Relaxed structures from a DFT study of one Ru atom on free-standing monolayer 1H-WS2 with a vacancy of one W and all its six S neighbours

They can include metastable forms and reference structures, such as a clean host or a free molecule. Learned potentials proposed many of the starting structures, and made any amorphous part.

A slab (RuS48W26), relaxed in r2SCAN+rVV10:
75
Lattice="14.2655 8.2362 0 -14.2655 8.2362 0 0 0 17" pbc="T T F"
S 2.996 1.733 6.94
S -4.729 4.536 6.947
S 4.735 4.545 6.945
S -7.958 4.598 6.949
S 7.95 4.591 6.948
S -6.363 7.322 6.947
S -3.155 7.29 6.948
S 0.002 7.284 6.949
S 3.159 7.303 6.947
S 6.363 7.328 6.949
S 9.647 7.349 6.944
S -7.964 10.066 6.945
S -4.74 10.084 6.948
S -1.564 10.1 6.949
S 1.563 10.111 6.947
S 4.735 10.097 6.948
S 7.965 10.069 6.949
S -3.079 12.915 6.944
S -1.534 4.412 6.96
S 1.551 4.431 6.955
S -9.657 7.367 6.956
S 11.283 9.941 6.954
S 3.051 12.94 6.96
S -0.017 13.037 6.952
W -1.398 2.552 8.5
W 1.43 2.579 8.5
W 4.689 2.709 8.5
W -3.142 5.428 8.5
W 0.007 5.409 8.5
W 3.149 5.443 8.5
W -9.58 5.539 8.5
W -6.341 5.482 8.5
W 6.34 5.484 8.5
W 9.569 5.525 8.5
W 11.3 8.115 8.5
W -11.321 8.191 8.5
W -7.979 8.244 8.5
W -4.752 8.231 8.5
W -1.574 8.234 8.5
W 1.577 8.243 8.5
W 4.752 8.244 8.5
W 7.982 8.244 8.5
Ru 14.249 8.228 8.5
W 9.587 10.935 8.5
W -6.348 10.986 8.5
W -3.137 11.027 8.5
W 3.128 11.04 8.5
W 6.343 10.994 8.5
W -0.003 11.072 8.5
W -1.59 13.963 8.5
W 1.504 13.988 8.5
S -1.534 4.413 10.04
S 1.551 4.431 10.045
S -9.657 7.367 10.044
S 11.283 9.941 10.046
S 3.051 12.94 10.039
S -0.017 13.037 10.047
S 2.996 1.732 10.06
S -4.729 4.536 10.053
S 4.735 4.545 10.055
S -7.958 4.598 10.051
S 7.95 4.591 10.053
S -6.363 7.322 10.053
S -3.155 7.29 10.052
S 0.002 7.284 10.051
S 3.159 7.303 10.053
S 6.363 7.328 10.052
S 9.647 7.349 10.056
S -7.964 10.066 10.055
S -4.74 10.084 10.052
S -1.564 10.1 10.051
S 1.562 10.111 10.053
S 4.735 10.097 10.052
S 7.965 10.069 10.051
S -3.079 12.915 10.056

A slab (RuS48W26, net moment 2 μB), relaxed in r2SCAN+rVV10:
75
Lattice="14.2655 8.2362 0 -14.2655 8.2362 0 0 0 17" pbc="T T F"
S 1.538 4.471 6.835
S 4.778 4.558 6.837
S -9.624 7.331 6.835
S -7.928 10.093 6.837
S -2.932 1.726 6.867
S -4.709 4.548 6.873
S -1.537 4.49 6.856
S -7.915 4.584 6.866
S 7.981 4.606 6.874
S -6.353 7.34 6.873
S -3.144 7.331 6.869
S 0.014 7.324 6.866
S 3.182 7.299 6.873
S 6.4 7.333 6.87
S 9.681 7.368 6.888
S -4.713 10.11 6.87
S -1.535 10.137 6.874
S 1.586 10.118 6.873
S 4.778 10.081 6.869
S 8.012 10.072 6.874
S -3.043 12.934 6.888
S 3.121 12.894 6.856
S 0.03 13.069 6.867
S 2.985 1.723 7.019
W -4.639 2.712 8.426
W -1.379 2.681 8.417
W 1.297 2.693 8.447
W 4.744 2.738 8.358
W 3.166 5.419 8.406
W -9.534 5.515 8.419
W -6.32 5.49 8.42
W -3.132 5.474 8.42
W 0.011 5.457 8.419
W 6.369 5.496 8.426
W 9.593 5.537 8.431
W -11.284 8.012 8.447
W 4.786 8.235 8.423
W 11.342 8.166 8.437
W -7.988 8.267 8.406
W -4.739 8.261 8.423
W -1.558 8.271 8.425
W 1.596 8.252 8.42
W 8.01 8.251 8.428
W -6.32 11.001 8.426
W -3.114 11.045 8.428
W 3.176 11.021 8.419
W 6.385 10.985 8.425
W 0.03 11.097 8.426
W 1.633 13.935 8.417
W -1.522 13.973 8.437
Ru -13.873 8.46 8.829
S -2.916 1.727 9.981
S -1.536 4.482 9.973
S 1.556 4.463 9.986
S 4.743 4.521 9.952
S -7.917 4.589 9.975
S -4.71 4.554 9.974
S 7.975 4.603 9.981
S -6.362 7.346 9.962
S -3.146 7.328 9.977
S 0.017 7.319 9.976
S 3.182 7.287 9.962
S 6.392 7.331 9.982
S -9.622 7.35 9.986
S 9.68 7.369 9.972
S -7.978 10.081 9.952
S -4.719 10.104 9.982
S -1.533 10.134 9.982
S 1.59 10.115 9.974
S 4.775 10.082 9.977
S 8.012 10.076 9.982
S -3.043 12.932 9.972
S 3.115 12.899 9.973
S 0.038 13.081 9.981
S 2 1.154 10.165

A slab (RuS48W26), relaxed in r2SCAN+rVV10:
75
Lattice="14.2655 8.2362 0 -14.2655 8.2362 0 0 0 17" pbc="T T F"
S -1.525 4.452 6.843
S -4.765 4.555 6.835
S 9.648 7.331 6.843
S 7.938 10.085 6.835
S 2.953 1.722 6.879
S 1.548 4.483 6.857
S 4.726 4.542 6.876
S -7.968 4.6 6.871
S 7.934 4.581 6.869
S -6.385 7.329 6.869
S -3.167 7.29 6.873
S 0 7.311 6.869
S 3.159 7.32 6.87
S 6.369 7.334 6.874
S -9.665 7.362 6.884
S -7.993 10.068 6.877
S -4.76 10.076 6.87
S -1.571 10.108 6.875
S 1.549 10.124 6.877
S 4.726 10.101 6.869
S -3.109 12.89 6.857
S 3.057 12.925 6.884
S -0.015 13.054 6.879
S -2.966 1.712 7.038
W -4.737 2.735 8.352
W 1.392 2.678 8.422
W 4.66 2.707 8.429
W -3.155 5.411 8.408
W 0.001 5.447 8.425
W -9.58 5.531 8.429
W -6.356 5.491 8.423
W 3.147 5.465 8.421
W 6.337 5.485 8.423
W 9.549 5.512 8.425
W -11.32 8.15 8.437
W -7.995 8.245 8.428
W -4.771 8.229 8.423
W -1.582 8.241 8.423
W 1.573 8.258 8.427
W 4.753 8.253 8.424
W 8.002 8.262 8.408
W -6.365 10.981 8.427
W -3.16 11.014 8.421
W 3.128 11.036 8.428
W 6.332 10.994 8.424
W -0.015 11.083 8.429
W -1.623 13.927 8.421
W 1.547 13.963 8.437
W -1.276 2.683 8.466
W 11.305 8 8.466
Ru -0.314 0.181 8.893
S 2.938 1.718 9.981
S -4.733 4.514 9.951
S -1.547 4.455 9.993
S 1.552 4.473 9.977
S 4.727 4.549 9.977
S -7.963 4.597 9.978
S 7.933 4.584 9.98
S -6.378 7.325 9.981
S -3.17 7.278 9.963
S -0.004 7.309 9.98
S 3.161 7.318 9.978
S 6.377 7.342 9.964
S 9.634 7.348 9.992
S -9.663 7.362 9.973
S -7.991 10.069 9.983
S -4.757 10.075 9.978
S -1.576 10.104 9.976
S 1.549 10.121 9.983
S 4.733 10.097 9.982
S 7.99 10.078 9.951
S -3.098 12.891 9.977
S 3.058 12.923 9.973
S -0.02 13.068 9.98
S -1.954 1.128 10.165

A slab (RuS48W26), relaxed in r2SCAN+rVV10:
75
Lattice="14.2655 8.2362 0 -14.2655 8.2362 0 0 0 17" pbc="T T F"
S -1.542 4.443 6.944
S 1.54 4.443 6.944
S -4.738 4.539 6.949
S 4.736 4.539 6.949
S -6.377 7.322 6.948
S -3.165 7.297 6.948
S -0.001 7.291 6.947
S 3.163 7.297 6.948
S 6.375 7.322 6.948
S -7.974 10.063 6.947
S -4.745 10.084 6.947
S -1.568 10.098 6.945
S 1.566 10.098 6.945
S 4.743 10.084 6.947
S 7.973 10.063 6.947
S -6.306 12.827 6.949
S 6.305 12.827 6.949
S -0.001 13.011 6.94
S -2.968 1.729 6.953
S 2.967 1.73 6.953
S -9.68 7.358 6.96
S 9.678 7.358 6.96
S -3.06 12.913 6.955
S 3.059 12.913 6.955
Ru 0 0.016 8.5
W -1.379 2.628 8.5
W 1.378 2.628 8.5
W -4.677 2.701 8.5
W 4.675 2.702 8.5
W -3.149 5.437 8.5
W -0.001 5.421 8.5
W 3.148 5.438 8.5
W -6.35 5.481 8.5
W 6.348 5.481 8.5
W -11.36 8.173 8.5
W -7.996 8.242 8.5
W -4.763 8.234 8.5
W -1.579 8.239 8.5
W 1.577 8.239 8.5
W 4.761 8.234 8.5
W 7.995 8.242 8.5
W 11.358 8.172 8.5
W -6.35 10.985 8.5
W -3.139 11.023 8.5
W 3.137 11.023 8.5
W 6.348 10.985 8.5
W -0.001 11.056 8.5
W -4.68 13.762 8.5
W 4.678 13.762 8.5
W -1.516 13.944 8.5
W 1.514 13.943 8.5
S -2.968 1.729 10.046
S 2.967 1.73 10.047
S -9.68 7.358 10.04
S 9.678 7.358 10.04
S -3.06 12.914 10.045
S 3.059 12.913 10.045
S -1.542 4.443 10.055
S 1.54 4.443 10.056
S -4.738 4.539 10.051
S 4.736 4.539 10.051
S -6.377 7.322 10.052
S -3.165 7.297 10.051
S -0.001 7.291 10.053
S 3.163 7.297 10.052
S 6.375 7.322 10.052
S -7.974 10.063 10.053
S -4.745 10.084 10.053
S -1.568 10.098 10.055
S 1.566 10.098 10.055
S 4.743 10.084 10.053
S 7.973 10.063 10.053
S -6.306 12.827 10.051
S 6.305 12.827 10.051
S -0.001 13.011 10.059

A slab (RuS48W26), relaxed in r2SCAN+rVV10:
75
Lattice="14.2655 8.2362 0 -14.2655 8.2362 0 0 0 17" pbc="T T F"
S 3.023 1.805 6.934
S -1.529 4.478 6.942
S 1.566 4.492 6.935
S 4.751 4.562 6.946
S -6.368 7.309 6.946
S -3.164 7.289 6.944
S 0.009 7.309 6.941
S 3.173 7.318 6.943
S 6.37 7.332 6.944
S 9.622 7.317 6.943
S -9.65 7.368 6.949
S -7.96 10.057 6.944
S -4.751 10.062 6.943
S -1.574 10.078 6.946
S 1.572 10.103 6.944
S 4.748 10.096 6.945
S -6.327 12.809 6.941
S -3.114 12.864 6.931
S -0.054 12.963 6.935
S -4.724 4.518 6.951
S 11.358 9.907 6.98
S 7.99 10.069 6.954
S 6.304 12.831 6.952
S 3.051 12.914 6.954
W -4.642 2.682 8.5
W -1.344 2.716 8.5
W 1.421 2.711 8.5
W 4.709 2.731 8.5
W -3.147 5.439 8.5
W -9.589 5.536 8.5
W -6.34 5.473 8.5
W 0.021 5.455 8.5
W 3.164 5.471 8.5
W 6.35 5.491 8.5
Ru -13.712 7.959 8.5
W 11.242 8.035 8.5
W -7.978 8.234 8.5
W -4.76 8.22 8.5
W -1.58 8.227 8.5
W 1.586 8.249 8.5
W 4.765 8.248 8.5
W 7.981 8.239 8.5
W -11.284 8.284 8.5
W -6.35 10.973 8.5
W -3.157 10.994 8.5
W -0.012 11.034 8.5
W 3.143 11.028 8.5
W 6.351 10.989 8.5
W -4.717 13.722 8.5
W -1.653 13.878 8.5
W 1.441 13.883 8.5
S -4.724 4.518 10.049
S 11.358 9.907 10.021
S 7.99 10.069 10.047
S 6.304 12.831 10.048
S 3.051 12.914 10.046
S 3.023 1.806 10.066
S -1.529 4.478 10.059
S 1.566 4.492 10.065
S 4.751 4.562 10.054
S -6.368 7.309 10.055
S -3.164 7.289 10.056
S 0.009 7.309 10.059
S 3.173 7.318 10.057
S 6.37 7.332 10.056
S 9.622 7.317 10.057
S -9.65 7.368 10.051
S -7.96 10.057 10.056
S -4.751 10.062 10.057
S -1.574 10.078 10.054
S 1.572 10.103 10.056
S 4.748 10.096 10.055
S -6.327 12.808 10.059
S -3.114 12.864 10.069
S -0.055 12.963 10.065
